Relaxed point defects in TiO2 (Cmcm)

Each is one defect in a periodic cell, named by the atoms that it adds and removes. Nearby atoms may have rearranged, and its site needn't be the most stable one. Unless it was free, the lattice is the bulk crystal's, which may come from another functional.

O in place of one Ti atom (O81Ti39, charge -3, atomic moments summing to 0.8 μB), loosely relaxed in r2SCAN:
120
Lattice="-9.3456 -6.083 0 9.3456 -6.083 0 0 0 12.5567" pbc="T T T"
O 0.002 -11.301 0.719
O -1.936 -8.923 0.828
O 1.937 -8.923 0.828
O -5.607 -5.101 0.788
O -1.967 -5.108 0.776
O 1.968 -5.109 0.777
O 5.609 -5.101 0.788
O 0.001 -3.009 0.922
O -3.729 -2.919 0.902
O 3.731 -2.919 0.902
O 0 -7.026 1.108
O -1.865 -1.327 1.242
O 1.866 -1.327 1.243
Ti -3.697 -9.324 1.278
Ti 3.699 -9.324 1.278
O -3.788 -7.351 1.281
O 3.79 -7.351 1.282
Ti -1.797 -6.956 1.284
Ti 1.797 -6.957 1.282
Ti -5.62 -6.883 1.315
Ti 5.621 -6.882 1.315
Ti -1.873 -3.325 1.311
Ti 1.875 -3.325 1.31
Ti 0.001 -0.796 1.291
O -0.02 -8.94 3.039
O -3.728 -9.573 3.108
O 3.731 -9.574 3.108
O -1.831 -6.791 3.126
O 1.829 -6.797 3.125
O -5.653 -6.711 3.138
O 5.659 -6.706 3.138
O -1.875 -3.514 3.125
O 1.875 -3.514 3.125
O 0.001 -0.685 3.162
O -0.041 -10.241 3.253
Ti -3.735 -9.369 4.884
Ti 3.734 -9.369 4.883
Ti -5.61 -6.89 4.926
Ti -1.851 -6.901 4.916
Ti 1.849 -6.902 4.914
Ti 5.609 -6.89 4.925
Ti -1.873 -3.296 4.913
Ti 1.873 -3.297 4.913
Ti 0 -0.815 4.935
Ti -0.003 -9.385 5.024
O -3.747 -7.382 4.995
O 3.747 -7.382 4.993
O -1.873 -1.314 5.033
O 1.874 -1.315 5.032
O -0.001 -7.311 5.145
O -1.866 -9.011 5.245
O 1.863 -9.014 5.238
O -3.74 -2.935 5.293
O 0 -2.948 5.306
O 3.74 -2.936 5.294
O -5.617 -5.101 5.446
O -1.892 -5.11 5.439
O 1.892 -5.111 5.436
O 5.617 -5.101 5.447
O 0.004 -11.23 5.56
O -5.615 -7.051 7.084
O -1.919 -7.06 7.096
O 1.918 -7.06 7.094
O 5.614 -7.051 7.083
O 0 -1.002 7.143
O -3.739 -9.229 7.234
O 0 -9.206 7.225
O 3.738 -9.228 7.232
O -1.873 -3.162 7.23
O 1.872 -3.163 7.23
O -3.748 -4.775 7.522
O 0 -4.815 7.49
O 3.748 -4.776 7.522
O -1.87 -10.849 7.558
O 1.871 -10.849 7.558
Ti -5.619 -5.261 7.603
Ti -1.876 -5.275 7.6
Ti 1.877 -5.276 7.6
Ti 5.62 -5.261 7.604
Ti -3.745 -2.786 7.61
Ti 0 -2.81 7.607
Ti 3.745 -2.786 7.61
Ti 0.001 -11.377 7.686
Ti -1.88 -8.857 7.697
Ti 1.88 -8.857 7.696
O -1.945 -8.657 9.444
O 1.945 -8.657 9.443
O -5.604 -5.442 9.4
O -1.86 -5.405 9.393
O 1.861 -5.407 9.393
O 5.605 -5.441 9.4
O -3.732 -2.566 9.398
O 0.001 -2.648 9.401
O 3.732 -2.567 9.398
O 0.001 -11.537 9.451
Ti -5.602 -5.258 11.211
Ti -1.875 -5.262 11.218
Ti 1.877 -5.261 11.217
Ti 5.605 -5.258 11.212
O -3.739 -4.776 11.238
O 3.74 -4.777 11.238
Ti -3.739 -2.782 11.207
Ti 0 -2.811 11.207
Ti 3.74 -2.783 11.208
Ti 0.001 -11.334 11.345
O -1.883 -10.874 11.294
O 1.885 -10.873 11.293
O 0 -9.223 11.347
Ti -1.831 -8.889 11.325
Ti 1.832 -8.889 11.324
O 0.001 -4.819 11.291
O -3.766 -9.241 11.565
O 3.767 -9.24 11.565
O -1.869 -3.155 11.561
O 1.87 -3.156 11.562
O -5.612 -7.046 11.709
O -1.915 -7.033 11.678
O 1.916 -7.033 11.678
O 5.613 -7.046 11.709
O 0 -1.026 11.685

Ti in place of one O atom (O79Ti41, charge +2), relaxed in r2SCAN:
120
Lattice="-9.3456 -6.083 0 9.3456 -6.083 0 0 0 12.5567" pbc="T T T"
O 0.001 -11.076 0.817
Ti -0.001 -5.236 0.793
O -5.638 -5.12 0.809
O 5.636 -5.12 0.809
O -1.954 -5.123 0.887
O 1.952 -5.121 0.887
O -3.74 -2.951 0.923
O 3.74 -2.951 0.923
O -1.902 -8.998 0.958
O 1.903 -8.996 0.961
O -3.846 -7.378 1.248
O 0 -7.174 1.218
Ti -3.756 -9.404 1.339
Ti 3.757 -9.406 1.339
Ti 0 -9.262 1.346
O 3.845 -7.378 1.251
Ti -5.653 -6.893 1.339
Ti 5.654 -6.892 1.339
O -1.737 -1.372 1.254
O 1.735 -1.372 1.253
Ti -1.992 -7.016 1.365
Ti 1.992 -7.014 1.364
Ti -1.938 -3.259 1.389
Ti 1.941 -3.257 1.39
Ti -0.001 -0.63 1.408
O -3.756 -9.592 3.132
O 3.757 -9.593 3.131
O -0.001 -9.485 3.123
O -5.7 -6.753 3.126
O -1.864 -6.763 3.141
O 1.863 -6.761 3.14
O 5.7 -6.751 3.126
O -1.745 -3.522 3.16
O 1.747 -3.522 3.161
O 0 -0.512 3.186
Ti -3.751 -9.381 4.929
Ti 0 -9.355 4.944
Ti 3.751 -9.381 4.929
Ti -5.618 -6.896 4.946
Ti 5.617 -6.896 4.946
O -3.753 -7.386 4.986
O 0 -7.376 5.028
O 3.753 -7.386 4.985
Ti -1.88 -6.905 4.951
Ti 1.878 -6.905 4.95
Ti -1.857 -3.284 4.953
Ti 1.857 -3.283 4.955
O -1.857 -1.298 5.025
O 1.857 -1.298 5.025
Ti -0.001 -0.791 4.987
O -1.876 -9.009 5.315
O 1.876 -9.009 5.315
O -3.727 -2.934 5.299
O 3.728 -2.934 5.299
O 0 -2.92 5.362
O 0 -11.169 5.487
O -5.602 -5.112 5.461
O -1.876 -5.112 5.463
O 1.877 -5.112 5.463
O 5.603 -5.112 5.461
O -5.609 -7.054 7.083
O 5.608 -7.054 7.083
O -1.892 -7.048 7.08
O 1.892 -7.048 7.08
O 0 -0.959 7.121
O -3.746 -9.234 7.23
O 0 -9.216 7.236
O 3.746 -9.234 7.23
O -1.873 -3.145 7.229
O 1.872 -3.145 7.229
O -1.869 -10.852 7.549
O 1.87 -10.852 7.549
O 0 -4.777 7.502
Ti 0.001 -11.336 7.615
Ti -1.875 -8.869 7.601
Ti 1.875 -8.869 7.601
Ti -5.606 -5.269 7.605
Ti -1.869 -5.26 7.555
Ti 1.87 -5.26 7.554
Ti 5.608 -5.269 7.605
O -3.733 -4.779 7.565
O 3.734 -4.779 7.565
Ti -3.74 -2.779 7.625
Ti 0 -2.79 7.601
Ti 3.74 -2.78 7.624
O 0.001 -11.513 9.431
O -1.873 -8.634 9.399
O 1.873 -8.634 9.399
O -5.631 -5.452 9.415
O 5.631 -5.452 9.415
O -1.795 -5.402 9.398
O 1.795 -5.402 9.398
O -3.73 -2.565 9.421
O -0.001 -2.642 9.42
O 3.73 -2.565 9.42
Ti -2.013 -5.276 11.136
Ti 2.013 -5.276 11.136
Ti 0 -11.316 11.209
Ti -1.875 -8.834 11.18
Ti 1.875 -8.834 11.18
Ti -5.666 -5.264 11.199
Ti 5.666 -5.263 11.2
Ti -3.737 -2.759 11.21
Ti 3.737 -2.759 11.209
Ti 0 -2.715 11.204
O -1.849 -10.828 11.295
O 1.849 -10.828 11.296
O -3.784 -4.792 11.276
O 3.784 -4.792 11.276
O 0 -4.918 11.539
O -3.742 -9.224 11.564
O 0 -9.164 11.588
O 3.741 -9.223 11.565
O -1.844 -3.209 11.577
O 1.843 -3.209 11.576
O -5.707 -7.055 11.74
O 5.706 -7.054 11.741
O -1.926 -7.035 11.741
O 1.927 -7.034 11.741
O -0.001 -0.97 11.771

Ti in place of one O atom (O79Ti41, charge +4), loosely relaxed in r2SCAN:
120
Lattice="-9.3456 -6.083 0 9.3456 -6.083 0 0 0 12.5567" pbc="T T T"
Ti 0.001 -5.768 0.24
O 0.002 -11.119 0.81
O -5.708 -5.121 0.826
O 5.708 -5.121 0.826
O -1.677 -5.169 0.894
O 1.678 -5.168 0.895
O -1.896 -8.942 1.044
O 1.897 -8.941 1.044
O -3.703 -2.981 0.962
O 3.703 -2.98 0.961
O -3.866 -7.359 1.212
O 3.865 -7.36 1.215
Ti -3.784 -9.441 1.347
Ti 3.784 -9.44 1.347
O -0.001 -7.288 1.35
O -1.743 -1.415 1.267
O 1.742 -1.414 1.266
Ti 0 -9.349 1.367
Ti -5.727 -6.901 1.36
Ti 5.727 -6.902 1.36
Ti -1.888 -3.316 1.382
Ti 1.888 -3.316 1.381
Ti 0 -0.698 1.395
Ti -2.105 -7.019 1.472
Ti 2.103 -7.018 1.472
O -3.777 -9.569 3.129
O 0 -9.563 3.135
O 3.776 -9.57 3.13
O -5.678 -6.742 3.123
O 5.679 -6.742 3.123
O -1.778 -3.513 3.147
O 1.777 -3.512 3.146
O -1.971 -6.744 3.184
O 1.969 -6.742 3.184
O 0 -0.524 3.165
Ti -3.748 -9.37 4.942
Ti 0 -9.366 4.949
Ti 3.749 -9.369 4.942
O -3.758 -7.383 5.013
O -0.001 -7.371 4.981
O 3.757 -7.383 5.013
Ti -5.615 -6.886 4.964
Ti -1.878 -6.915 5.017
Ti 1.875 -6.915 5.017
Ti 5.614 -6.886 4.963
Ti -1.864 -3.261 4.952
Ti 1.864 -3.261 4.951
O -1.862 -1.291 5.007
O 1.861 -1.291 5.007
Ti -0.001 -0.78 4.971
O -1.872 -9.007 5.327
O 1.872 -9.007 5.327
O -3.73 -2.927 5.311
O 3.73 -2.927 5.31
O 0 -2.912 5.352
O 0 -11.165 5.493
O -5.616 -5.101 5.466
O -1.864 -5.104 5.459
O 1.864 -5.104 5.458
O 5.617 -5.101 5.465
O -5.621 -7.041 7.083
O -1.875 -7.042 7.071
O 1.874 -7.041 7.07
O 5.621 -7.04 7.083
O 0 -0.943 7.094
O -3.736 -9.212 7.24
O 3.736 -9.212 7.24
O -1.873 -3.136 7.209
O 1.873 -3.136 7.209
O 0 -9.2 7.253
Ti -1.873 -5.231 7.504
Ti 1.875 -5.231 7.504
O -3.747 -4.754 7.527
O 3.748 -4.754 7.527
Ti 0.001 -11.33 7.619
O -1.867 -10.828 7.576
O 1.868 -10.828 7.576
Ti -1.87 -8.858 7.633
Ti 1.87 -8.858 7.633
Ti -5.608 -5.255 7.603
Ti 5.61 -5.255 7.603
O 0 -4.769 7.565
Ti -3.751 -2.77 7.62
Ti 0 -2.765 7.571
Ti 3.75 -2.77 7.62
O -1.964 -5.488 9.336
O 1.965 -5.487 9.336
O 0 -11.534 9.433
O -1.872 -8.581 9.438
O 1.872 -8.581 9.438
O -5.613 -5.436 9.424
O 5.614 -5.436 9.424
O -3.752 -2.585 9.43
O 0 -2.557 9.382
O 3.752 -2.585 9.43
Ti -2.056 -5.221 11.036
Ti 2.056 -5.221 11.035
Ti 0 -2.729 11.146
Ti 0 -11.338 11.206
Ti -1.85 -8.807 11.205
Ti 1.851 -8.806 11.204
Ti -5.692 -5.264 11.195
Ti 5.692 -5.263 11.195
O 0 -4.842 11.189
Ti -3.757 -2.741 11.213
Ti 3.757 -2.741 11.213
O -1.837 -10.78 11.289
O 1.837 -10.78 11.289
O -3.814 -4.799 11.351
O 3.814 -4.799 11.351
O -1.858 -3.233 11.549
O 1.858 -3.233 11.548
O -3.717 -9.172 11.613
O 0 -9.176 11.646
O 3.718 -9.171 11.613
O -5.737 -7.051 11.746
O 5.736 -7.051 11.747
O -1.637 -6.936 11.806
O 1.637 -6.936 11.805
O -0.001 -0.984 11.771

Ti in place of one O atom (O79Ti41, charge +6), loosely relaxed in r2SCAN:
120
Lattice="-9.3456 -6.083 0 9.3456 -6.083 0 0 0 12.5567" pbc="T T T"
O -5.541 -5.093 0.803
O -1.825 -5.099 0.828
O 1.812 -5.119 0.815
O 5.595 -5.085 0.779
O -1.884 -9.002 0.94
Ti -0.001 -9.373 1.045
O 1.881 -9.057 1.038
O -3.699 -2.866 0.977
O -0.002 -2.86 0.964
O 3.746 -2.928 1
Ti 5.488 -6.883 1.214
Ti 0.2 -0.866 1.246
O -3.706 -7.394 1.262
O 3.721 -7.366 1.341
O -7.407 -7.326 1.291
Ti -5.516 -6.87 1.347
Ti -1.856 -3.345 1.343
Ti 1.897 -3.345 1.345
Ti -3.746 -9.381 1.357
Ti 3.773 -9.409 1.359
Ti -1.867 -6.903 1.361
Ti 1.837 -6.902 1.369
O -0.007 -7.509 1.475
O 7.468 -7.18 1.505
O -0.267 -11.151 1.61
O -3.566 -9.672 3.139
O 3.811 -9.615 3.139
O -5.55 -6.696 3.139
O -1.927 -6.64 3.138
O 1.895 -6.617 3.139
O 5.769 -6.466 3.137
Ti 7.649 -6.168 3.133
O -1.873 -3.492 3.138
O 1.875 -3.499 3.139
O -0.066 -1.086 3.139
O -0.248 -11.147 4.687
O -0.004 -7.498 4.808
O 7.471 -7.171 4.77
Ti -3.743 -9.377 4.922
Ti 3.776 -9.404 4.92
O 3.726 -7.361 4.935
Ti -5.516 -6.866 4.932
Ti -1.865 -6.898 4.916
Ti 1.842 -6.896 4.91
Ti -1.853 -3.34 4.932
Ti 1.898 -3.341 4.932
O -3.705 -7.389 5.017
O -7.406 -7.324 4.986
Ti 0.201 -0.858 5.034
Ti 5.493 -6.878 5.063
Ti 0.004 -9.363 5.236
O 1.886 -9.049 5.243
O -1.88 -8.998 5.332
O -3.695 -2.861 5.3
O -0.001 -2.858 5.315
O 3.748 -2.925 5.279
O -1.824 -5.094 5.449
O -5.539 -5.089 5.474
O 1.816 -5.114 5.463
O 5.596 -5.08 5.499
O 1.811 -7.072 7.05
O -0.024 -0.862 6.97
O 0.009 -9.292 7.127
O -5.591 -7.042 7.082
O -1.783 -7.037 7.066
O 5.628 -7.029 7.052
O 3.756 -9.199 7.233
O -1.852 -3.101 7.205
O 1.863 -3.119 7.206
O -3.745 -9.21 7.286
O 1.838 -10.856 7.454
O -1.839 -10.831 7.551
Ti 1.954 -8.857 7.626
Ti -1.937 -8.826 7.631
Ti -5.599 -5.276 7.615
Ti -1.858 -5.263 7.628
Ti 1.875 -5.281 7.626
Ti 5.602 -5.237 7.633
O -3.723 -4.751 7.557
O 3.728 -4.768 7.55
O 0.005 -4.71 7.587
Ti -3.701 -2.786 7.638
Ti 0.009 -2.785 7.633
Ti 3.707 -2.764 7.636
Ti -0.01 -11.345 7.707
O 0.059 -11.743 9.415
O 1.838 -8.708 9.417
O -1.794 -8.645 9.418
O -1.864 -5.461 9.417
O 1.863 -5.501 9.417
O 5.627 -5.466 9.417
O -5.666 -5.381 9.417
O -3.695 -2.528 9.417
O 0.007 -2.479 9.418
O 3.671 -2.547 9.418
Ti -0.012 -11.348 11.123
Ti 1.95 -8.862 11.208
Ti -1.939 -8.831 11.207
Ti -5.6 -5.28 11.219
Ti -1.859 -5.266 11.206
Ti 1.873 -5.286 11.21
Ti 5.6 -5.242 11.202
O 0.004 -4.713 11.247
Ti -3.703 -2.79 11.196
Ti 0.008 -2.787 11.2
Ti 3.706 -2.768 11.199
O -1.842 -10.838 11.283
O -3.724 -4.755 11.277
O 3.725 -4.772 11.285
O 1.837 -10.862 11.379
O -3.747 -9.215 11.548
O 3.752 -9.203 11.601
O -1.854 -3.105 11.632
O 1.861 -3.122 11.631
O 0.007 -9.3 11.71
O 1.806 -7.077 11.786
O -5.592 -7.046 11.753
O -1.783 -7.04 11.768
O 5.625 -7.033 11.782
O -0.025 -0.863 11.864

Ti in place of one O atom (O79Ti41, charge +3, atomic moments summing to 0.9 μB), loosely relaxed in r2SCAN:
120
Lattice="-9.3456 -6.083 0 9.3456 -6.083 0 0 0 12.5567" pbc="T T T"
Ti 0 -5.865 0.17
O 0.002 -11.144 0.813
O -5.679 -5.111 0.826
O 5.68 -5.111 0.827
O -1.675 -5.147 0.869
O 1.674 -5.148 0.87
O -1.891 -8.959 1.025
O 1.892 -8.959 1.025
O -3.716 -2.959 0.955
O 3.715 -2.959 0.954
O -3.828 -7.355 1.213
O 3.828 -7.355 1.215
Ti -3.768 -9.416 1.347
Ti 3.768 -9.416 1.347
O -1.774 -1.392 1.262
O 1.774 -1.392 1.261
Ti 0 -9.38 1.373
O 0 -7.338 1.406
Ti -5.686 -6.896 1.354
Ti 5.685 -6.896 1.354
Ti -1.888 -3.305 1.358
Ti 1.888 -3.305 1.358
Ti 0 -0.742 1.377
Ti -2.034 -6.999 1.48
Ti 2.034 -7 1.481
O -3.765 -9.56 3.133
O 0 -9.587 3.146
O 3.765 -9.561 3.134
O -5.658 -6.743 3.127
O 5.658 -6.743 3.127
O -1.78 -3.505 3.14
O 1.78 -3.504 3.14
O -1.962 -6.714 3.201
O 1.961 -6.714 3.202
O 0 -0.56 3.158
Ti -3.749 -9.37 4.943
Ti 3.749 -9.369 4.944
Ti -1.863 -3.269 4.934
Ti 1.863 -3.269 4.934
Ti 0 -9.371 4.955
O -3.755 -7.383 5.025
O 0 -7.375 4.994
O 3.754 -7.383 5.025
Ti -5.615 -6.888 4.959
Ti -1.877 -6.912 5.025
Ti 1.875 -6.912 5.025
Ti 5.614 -6.888 4.958
O -1.864 -1.294 5.011
O 1.863 -1.294 5.011
Ti -0.001 -0.788 4.959
O -1.872 -9.008 5.33
O 1.872 -9.008 5.331
O -3.729 -2.929 5.308
O 0 -2.916 5.347
O 3.729 -2.929 5.307
O 0 -11.173 5.489
O -5.618 -5.102 5.465
O -1.863 -5.102 5.467
O 1.863 -5.101 5.467
O 5.619 -5.102 5.465
O -5.617 -7.044 7.09
O -1.872 -7.044 7.082
O 1.872 -7.043 7.082
O 5.617 -7.044 7.09
O 0 -0.946 7.091
O -3.736 -9.215 7.242
O 3.736 -9.215 7.242
O -1.874 -3.137 7.224
O 1.874 -3.137 7.225
O 0 -9.207 7.251
Ti -1.873 -5.232 7.522
Ti 1.875 -5.232 7.522
O -3.749 -4.756 7.524
O 3.75 -4.756 7.524
Ti 0.001 -11.334 7.617
O -1.868 -10.835 7.573
O 1.868 -10.835 7.573
Ti -1.871 -8.863 7.634
Ti 1.871 -8.863 7.634
Ti -5.607 -5.258 7.606
Ti 5.609 -5.258 7.606
O 0 -4.77 7.571
Ti -3.745 -2.772 7.625
Ti 0 -2.765 7.573
Ti 3.745 -2.772 7.625
O -1.97 -5.484 9.343
O 1.97 -5.485 9.343
O 0 -11.527 9.431
O -1.871 -8.6 9.436
O 1.871 -8.6 9.436
O -5.607 -5.426 9.425
O 5.608 -5.426 9.425
O -3.743 -2.585 9.432
O 3.744 -2.585 9.432
O -0.001 -2.539 9.378
Ti -2.019 -5.201 11.056
Ti 2.02 -5.201 11.056
O 0 -4.803 11.135
Ti 0 -2.728 11.148
Ti 0.001 -11.337 11.209
Ti -1.852 -8.822 11.209
Ti 1.852 -8.821 11.209
Ti -5.672 -5.255 11.202
Ti 5.672 -5.255 11.202
Ti -3.755 -2.741 11.221
Ti 3.754 -2.742 11.221
O -1.844 -10.795 11.292
O 1.845 -10.795 11.292
O -3.799 -4.786 11.348
O 3.799 -4.786 11.348
O -3.717 -9.172 11.603
O 0 -9.202 11.639
O 3.717 -9.171 11.603
O -1.859 -3.204 11.57
O 1.858 -3.205 11.569
O -5.709 -7.042 11.743
O 5.709 -7.042 11.744
O -1.607 -6.954 11.781
O 1.606 -6.954 11.782
O -0.001 -0.979 11.764

Ti in place of one O atom (O79Ti41, charge +5, atomic moments summing to 0.9 μB), loosely relaxed in r2SCAN:
120
Lattice="-9.3456 -6.083 0 9.3456 -6.083 0 0 0 12.5567" pbc="T T T"
O -5.556 -5.091 0.8
O -1.832 -5.094 0.825
O 1.829 -5.118 0.809
O 5.6 -5.077 0.776
O -1.886 -8.989 0.936
O 0.005 -2.885 0.938
Ti 0.001 -9.357 1.04
O 1.883 -9.049 1.026
O -3.703 -2.878 0.967
O 3.746 -2.927 0.992
O -3.715 -7.386 1.262
O 3.731 -7.372 1.326
Ti -5.542 -6.869 1.346
Ti 5.529 -6.873 1.25
Ti -1.855 -3.329 1.343
Ti 1.893 -3.336 1.345
O 1.926 -1.257 1.288
Ti 0.156 -0.868 1.273
Ti -3.748 -9.374 1.353
Ti 3.777 -9.398 1.358
Ti -1.872 -6.894 1.359
Ti 1.857 -6.899 1.366
O -0.005 -7.494 1.471
O 7.469 -7.222 1.471
O -0.265 -11.123 1.611
O -3.578 -9.661 3.138
O 3.806 -9.613 3.139
O -5.559 -6.691 3.139
O -1.93 -6.642 3.138
O 1.904 -6.624 3.139
O 5.74 -6.5 3.135
Ti 7.703 -6.117 3.128
O -1.868 -3.489 3.138
O 1.875 -3.51 3.139
O -0.029 -1.129 3.141
O -0.24 -11.127 4.705
O -0.002 -7.486 4.811
O 7.474 -7.216 4.8
Ti -3.746 -9.372 4.923
Ti 3.78 -9.394 4.921
O 3.735 -7.368 4.948
Ti -5.539 -6.868 4.933
Ti -1.87 -6.892 4.918
Ti 1.861 -6.897 4.912
Ti -1.852 -3.326 4.934
Ti 1.895 -3.335 4.932
O -3.713 -7.384 5.016
Ti 5.535 -6.87 5.023
O 1.928 -1.259 4.992
Ti 0.16 -0.868 5.009
Ti 0.005 -9.351 5.243
O -1.882 -8.989 5.337
O 1.888 -9.043 5.254
O -3.699 -2.875 5.309
O 0.006 -2.887 5.34
O 3.748 -2.927 5.286
O -5.554 -5.089 5.477
O -1.831 -5.092 5.452
O 1.833 -5.117 5.469
O 5.603 -5.076 5.5
O -0.023 -0.874 6.978
O 0.008 -9.289 7.134
O 1.81 -7.073 7.058
O -5.593 -7.044 7.087
O -1.788 -7.037 7.072
O 5.624 -7.032 7.059
O 3.753 -9.203 7.242
O -1.854 -3.106 7.214
O 1.866 -3.125 7.22
O -3.744 -9.209 7.286
O 1.836 -10.859 7.453
O -1.838 -10.835 7.54
Ti 1.951 -8.859 7.627
Ti -1.938 -8.83 7.629
Ti -5.599 -5.275 7.614
Ti -1.86 -5.26 7.627
Ti 1.875 -5.28 7.624
Ti 5.602 -5.248 7.628
O -3.726 -4.754 7.556
O 3.731 -4.77 7.553
O 0.005 -4.716 7.587
Ti -3.703 -2.778 7.635
Ti 0.009 -2.784 7.631
Ti 3.71 -2.767 7.635
Ti -0.01 -11.354 7.697
O 0.053 -11.725 9.413
O -1.8 -8.651 9.418
O 1.836 -8.71 9.418
O -1.867 -5.457 9.417
O 1.868 -5.498 9.417
O 5.636 -5.452 9.417
O -5.671 -5.379 9.417
O -3.698 -2.53 9.417
O 0.008 -2.481 9.418
O 3.681 -2.546 9.417
Ti -0.011 -11.355 11.128
Ti 1.948 -8.862 11.21
Ti -1.939 -8.832 11.208
Ti -5.6 -5.277 11.22
Ti -1.86 -5.261 11.207
Ti 1.873 -5.281 11.211
Ti 5.6 -5.249 11.206
O 0.005 -4.716 11.248
Ti -3.704 -2.781 11.199
Ti 0.008 -2.782 11.205
Ti 3.708 -2.768 11.198
O -1.84 -10.839 11.293
O -3.727 -4.756 11.278
O 3.729 -4.772 11.282
O 1.834 -10.862 11.38
O -3.746 -9.211 11.548
O 3.75 -9.206 11.592
O -1.856 -3.107 11.622
O 1.865 -3.125 11.617
O 0.006 -9.296 11.705
O -5.594 -7.045 11.748
O 1.806 -7.075 11.778
O -1.787 -7.039 11.761
O 5.621 -7.033 11.773
O -0.024 -0.871 11.858
